Relaxed structures from a DFT study of Pt on Al's site in Al2O3 (R-3c)

They can include metastable forms, forms that only their symmetry keeps from distorting, and reference structures, such as a clean host or a free molecule. Many lattices were held, and may come from another functional. Learned potentials proposed many of the starting structures, and made any amorphous part.

A supercell with the defect (75 Al, 114 O and 1 Pt atoms, charge -3), relaxed in r2SCAN:
190
Lattice="4.7596 10.9917 -4.3321 7.1393 -9.6178 -4.3321 -11.8989 -1.374 -4.3321" pbc="T T T"
Al -0.016 -0.006 -11.082
Al -0.022 -2.738 -10.586
Al -2.381 1.356 -10.592
Al 2.378 1.364 -10.598
O -3.112 -5.4 -9.754
O -0.912 -4.162 -9.805
O -3.099 -2.877 -9.785
O -0.723 -1.25 -9.78
O -3.319 0.008 -9.787
O 1.469 -0.002 -9.759
O -0.7 1.296 -9.816
O -3.106 2.857 -9.754
O 1.634 -2.855 -9.747
O 4.013 -1.254 -9.746
O 6.174 0.013 -9.704
O 4.017 1.27 -9.748
O 1.657 2.833 -9.748
O -0.924 4.12 -9.749
O -3.134 5.364 -9.738
Al -4.758 -5.49 -8.895
Al -0.002 -5.489 -8.91
Al 2.373 -1.375 -8.896
Al 7.138 -1.363 -8.907
Al -0.002 2.743 -8.918
Al 4.758 2.746 -8.909
Al -4.758 2.751 -8.894
Al -2.426 6.855 -8.898
Al -2.386 -1.373 -8.732
Al -4.768 0.016 -8.467
Al 0.01 -0.002 -8.458
Al 9.518 0 -8.493
Al -4.761 -8.244 -8.42
Al -2.388 -4.125 -8.447
Al 2.357 -4.108 -8.402
Al 4.756 0 -8.418
Al -2.385 4.121 -8.417
Al 2.374 4.089 -8.429
Al -4.774 8.248 -8.425
O -3.979 -1.415 -7.799
O -1.607 -2.713 -7.718
O -1.607 -0.01 -7.742
O -3.831 -9.623 -7.594
O -6.416 -8.353 -7.592
O -1.65 -8.357 -7.589
O -4.032 -6.774 -7.578
O 0.736 -6.755 -7.585
O -6.227 -5.512 -7.587
O -1.464 -5.514 -7.593
O -4.055 -4.26 -7.608
O 0.715 -4.226 -7.576
O 5.5 -4.206 -7.576
O -6.422 -2.64 -7.589
O 3.116 -2.631 -7.58
O 7.868 -2.639 -7.583
O 0.941 -1.373 -7.599
O 5.677 -1.378 -7.585
O 10.444 -1.371 -7.607
O -6.423 -0.103 -7.6
O 3.115 -0.109 -7.579
O 7.868 -0.11 -7.608
O -4.029 1.52 -7.617
O 0.748 1.492 -7.6
O 5.483 1.502 -7.591
O 10.246 1.487 -7.611
O 3.303 2.741 -7.581
O -6.221 2.756 -7.578
O -1.444 2.764 -7.594
O 8.056 2.752 -7.596
O -4.042 4.032 -7.593
O 0.729 4.007 -7.574
O 5.486 4.015 -7.58
O -6.409 5.61 -7.588
O 3.113 5.564 -7.575
O -3.863 6.869 -7.582
O -6.412 8.136 -7.593
O -1.688 8.107 -7.561
O -4.03 9.727 -7.583
O 3.299 -5.458 -7.542
O -1.674 5.589 -7.55
O 0.916 6.831 -7.518
Al -4.691 -2.679 -6.761
Al -0.122 -2.686 -6.753
Al -2.318 1.321 -6.822
Al 7.149 1.367 -6.755
Al -7.135 -6.877 -6.732
Al -2.381 -6.877 -6.74
Al 2.384 -6.868 -6.736
Al 4.761 -2.729 -6.726
Al 9.52 -2.731 -6.743
Al -7.125 1.374 -6.739
Al 2.381 1.363 -6.737
Al -4.773 5.499 -6.726
Al -0.01 5.49 -6.721
Al 4.758 5.494 -6.733
Al -2.377 9.622 -6.738
Al 0.007 -5.48 -6.271
Al -7.171 -1.396 -6.274
Al 7.155 -1.36 -6.251
Al 4.763 2.746 -6.262
Al -9.51 2.752 -6.258
Al 0.011 2.762 -6.263
Al -2.388 6.889 -6.255
Al 7.131 6.864 -6.256
Al 2.369 -9.62 -6.248
Al -4.765 -5.469 -6.242
Al 4.769 -5.488 -6.247
Al 2.351 -1.401 -6.243
Al -4.708 2.744 -6.232
Al 2.37 6.879 -6.239
O 6.355 0.129 -5.499
O 4.032 -9.718 -5.425
O 1.644 -8.131 -5.404
O 6.422 -8.119 -5.411
O -0.91 -6.878 -5.423
O 3.845 -6.862 -5.41
O -3.105 -5.688 -5.402
O 1.655 -5.622 -5.409
O 6.42 -5.599 -5.41
O -5.6 -4.086 -5.396
O -0.72 -4.031 -5.412
O 4.06 -4.015 -5.4
O -3.456 -3.175 -5.415
O -8.104 -2.759 -5.413
O 1.555 -2.811 -5.4
O 6.22 -2.74 -5.417
O -5.62 -1.555 -5.387
O -10.253 -1.478 -5.404
O -0.434 -1.514 -5.389
O 4.025 -1.487 -5.415
Pt -2.79 -1.292 -5.377
O -7.883 0.109 -5.429
O 1.683 0.132 -5.412
O -3.178 0.632 -5.423
O -10.433 1.38 -5.415
O -5.696 1.369 -5.419
O -0.874 1.421 -5.421
O 3.844 1.382 -5.415
O -7.868 2.635 -5.416
O 1.665 2.65 -5.421
O 6.401 2.654 -5.426
O -3.096 2.861 -5.4
O -5.489 4.24 -5.411
O 4.034 4.227 -5.414
O -0.706 4.259 -5.402
O 1.471 5.491 -5.394
O 6.216 5.489 -5.416
O -3.318 5.56 -5.396
O 4.032 6.741 -5.408
O -0.738 6.766 -5.403
O 1.652 8.34 -5.398
O 6.399 8.343 -5.411
O 3.84 9.616 -5.433
Al 4.761 -8.249 -4.582
Al 2.41 -4.146 -4.568
Al -4.734 -0.067 -4.627
Al -9.518 0.003 -4.576
Al -0.003 0.011 -4.599
Al 4.767 -0.005 -4.584
Al 2.39 4.121 -4.568
Al -2.37 4.224 -4.562
Al 4.747 8.247 -4.58
Al -2.338 -4.206 -4.547
Al 2.376 -6.877 -4.095
Al -4.788 -2.812 -4.099
Al 0.057 -2.738 -4.117
Al 4.769 -2.746 -4.077
Al -7.126 1.37 -4.099
Al 2.387 1.374 -4.095
Al -2.382 1.503 -4.094
Al 0.021 5.507 -4.085
Al 4.763 5.498 -4.085
O 3.116 2.862 -3.25
O 3.107 5.382 -3.255
O 3.113 -5.397 -3.249
O 0.934 -4.135 -3.241
O -1.607 -2.925 -3.219
O 3.124 -2.872 -3.225
O 0.752 -1.258 -3.203
O -6.242 0.011 -3.243
O 3.296 -0.006 -3.249
O -1.424 0.085 -3.229
O -4.03 1.269 -3.203
O 0.754 1.281 -3.245
O -1.63 2.913 -3.224
O 0.928 4.123 -3.243
O -4.196 -1.351 -3.056
Al -2.413 -1.365 -2.6
Al 2.376 -1.383 -2.397
Al 0.016 2.75 -2.398
Al -0.004 -0.005 -1.932

A supercell with the defect (75 Al, 114 O and 1 Pt atoms, charge +1), relaxed in r2SCAN:
190
Lattice="4.7596 10.9917 -4.3321 7.1393 -9.6178 -4.3321 -11.8989 -1.374 -4.3321" pbc="T T T"
Al 0.003 0 -11.091
Al 0.01 -2.758 -10.601
Al -2.376 1.387 -10.601
Al 2.383 1.373 -10.591
O -3.117 -5.387 -9.75
O -3.114 -2.867 -9.763
O -0.719 -1.263 -9.764
O -3.306 0.008 -9.763
O 1.464 -0.006 -9.75
O -0.927 -4.12 -9.743
O 1.651 -2.861 -9.748
O 4.034 -1.264 -9.747
O 6.219 0 -9.749
O -0.728 1.257 -9.743
O 4.031 1.261 -9.746
O -3.108 2.86 -9.748
O 1.65 2.853 -9.746
O -0.923 4.118 -9.749
O -3.11 5.384 -9.748
Al -2.38 -1.374 -9.032
Al -4.774 -5.502 -8.908
Al 0.002 -5.498 -8.905
Al 2.392 -1.383 -8.908
Al 7.138 -1.376 -8.911
Al 4.76 2.747 -8.904
Al -4.758 2.763 -8.908
Al 0 2.751 -8.905
Al -2.39 6.867 -8.902
Al -2.398 -4.169 -8.45
Al 0.05 0.007 -8.45
Al -4.759 -8.244 -8.423
Al 2.388 -4.127 -8.429
Al -4.791 0.039 -8.45
Al 4.759 0.001 -8.423
Al 9.519 0 -8.433
Al -2.38 4.131 -8.429
Al 2.379 4.108 -8.421
Al -4.759 8.245 -8.424
O -3.838 -9.617 -7.582
O -6.409 -8.355 -7.581
O -1.654 -8.356 -7.58
O -4.031 -6.758 -7.58
O 0.726 -6.759 -7.579
O -6.217 -5.495 -7.583
O -1.46 -5.5 -7.58
O 3.304 -5.497 -7.581
O -4.031 -4.232 -7.582
O 0.742 -4.245 -7.583
O 5.489 -4.233 -7.582
O -1.588 -2.672 -7.638
O -6.427 -2.642 -7.583
O 3.108 -2.637 -7.583
O 7.866 -2.636 -7.587
O -3.9 -1.41 -7.637
O 0.921 -1.375 -7.582
O 5.68 -1.373 -7.581
O 10.44 -1.373 -7.584
O -6.413 -0.108 -7.58
O 3.109 -0.112 -7.58
O 7.869 -0.111 -7.584
O -1.651 -0.04 -7.637
O -4.03 1.484 -7.582
O 0.733 1.485 -7.58
O 5.488 1.484 -7.581
O 10.248 1.484 -7.584
O -6.217 2.748 -7.58
O 3.304 2.745 -7.579
O 8.063 2.749 -7.587
O -1.454 2.765 -7.582
O -4.03 4.009 -7.583
O 0.731 4.008 -7.579
O 5.489 4.009 -7.579
O -6.411 5.606 -7.582
O -1.652 5.609 -7.581
O 3.112 5.601 -7.58
O -3.839 6.87 -7.582
O 0.921 6.862 -7.573
O -6.41 8.13 -7.587
O -1.657 8.134 -7.578
O -4.032 9.729 -7.579
Al 9.517 -2.751 -6.759
Al 7.138 1.377 -6.759
Al -7.141 -6.867 -6.743
Al -2.381 -6.875 -6.736
Al 2.377 -6.866 -6.736
Al -4.821 -2.795 -6.727
Al 0.071 -2.777 -6.727
Al 4.758 -2.751 -6.743
Al -7.144 1.378 -6.736
Al 2.385 1.376 -6.736
Al -2.39 1.45 -6.727
Al -4.757 5.496 -6.743
Al -0.002 5.492 -6.736
Al 4.762 5.491 -6.734
Al -2.385 9.618 -6.734
Al -4.757 -5.512 -6.255
Al -0.001 -5.507 -6.256
Al 4.758 -5.496 -6.256
Al -7.148 -1.368 -6.256
Pt -2.38 -1.374 -6.333
Al 2.393 -1.363 -6.254
Al 7.126 -1.378 -6.269
Al -9.521 2.745 -6.258
Al -4.775 2.754 -6.254
Al 0.01 2.752 -6.256
Al 4.758 2.751 -6.258
Al -2.379 6.868 -6.256
Al 7.14 6.871 -6.256
Al 2.38 -9.614 -6.247
Al 2.376 6.868 -6.247
O 4.033 -9.729 -5.42
O 1.649 -8.132 -5.413
O 6.41 -8.134 -5.417
O -0.923 -6.873 -5.413
O 3.837 -6.868 -5.416
O -3.108 -5.618 -5.412
O 1.649 -5.607 -5.414
O 6.407 -5.61 -5.414
O -5.5 -4.025 -5.413
O -0.725 -4.002 -5.422
O 4.032 -4.011 -5.416
O -3.348 -2.841 -5.39
O 1.476 -2.75 -5.414
O -8.06 -2.746 -5.413
O 6.216 -2.748 -5.417
O -10.247 -1.484 -5.412
O -5.483 -1.493 -5.422
O -0.625 -1.479 -5.39
O 4.034 -1.484 -5.417
O -7.87 0.113 -5.413
O 1.66 0.118 -5.411
O 6.415 0.114 -5.411
O -3.166 0.198 -5.39
O -10.442 1.374 -5.414
O -5.692 1.378 -5.411
O -0.932 1.373 -5.422
O 3.844 1.377 -5.414
O -7.873 2.641 -5.414
O 1.654 2.637 -5.414
O 6.412 2.645 -5.418
O -3.116 2.653 -5.413
O -5.491 4.235 -5.417
O -0.728 4.231 -5.414
O 4.031 4.234 -5.414
O -3.302 5.497 -5.416
O 1.458 5.494 -5.412
O 6.217 5.499 -5.415
O -0.73 6.757 -5.417
O 4.029 6.76 -5.417
O 1.65 8.357 -5.42
O 6.412 8.355 -5.417
O 3.837 9.616 -5.42
Al 4.759 -8.242 -4.579
Al 2.387 -4.13 -4.57
Al -9.521 0 -4.572
Al 4.757 -0.001 -4.573
Al -2.377 4.132 -4.57
Al 2.38 4.123 -4.572
Al 4.761 8.244 -4.579
Al -2.359 -4.162 -4.548
Al -4.804 0.002 -4.547
Al 0.024 0.038 -4.547
Al 2.378 -6.87 -4.092
Al -4.774 -2.756 -4.062
Al 0.014 -2.757 -4.062
Al 4.751 -2.752 -4.097
Al -7.151 1.381 -4.089
Al -2.379 1.391 -4.062
Al 2.391 1.38 -4.089
Al 0.001 5.494 -4.092
Al 4.759 5.495 -4.091
O -1.651 -2.859 -3.26
O -4.03 -1.263 -3.26
O -1.458 -0.001 -3.26
O 3.109 -5.385 -3.25
O 0.924 -4.128 -3.246
O 3.107 -2.861 -3.249
O 0.736 -1.259 -3.241
O -6.224 0 -3.248
O 3.303 0.003 -3.247
O -4.037 1.266 -3.241
O 0.733 1.269 -3.248
O -1.647 2.864 -3.246
O 3.11 2.862 -3.247
O 0.923 4.123 -3.247
O 3.109 5.385 -3.249
Al -2.38 -1.374 -2.413
Al 2.385 -1.374 -2.404
Al 0.003 2.752 -2.402
Al 0.003 -0.002 -1.915
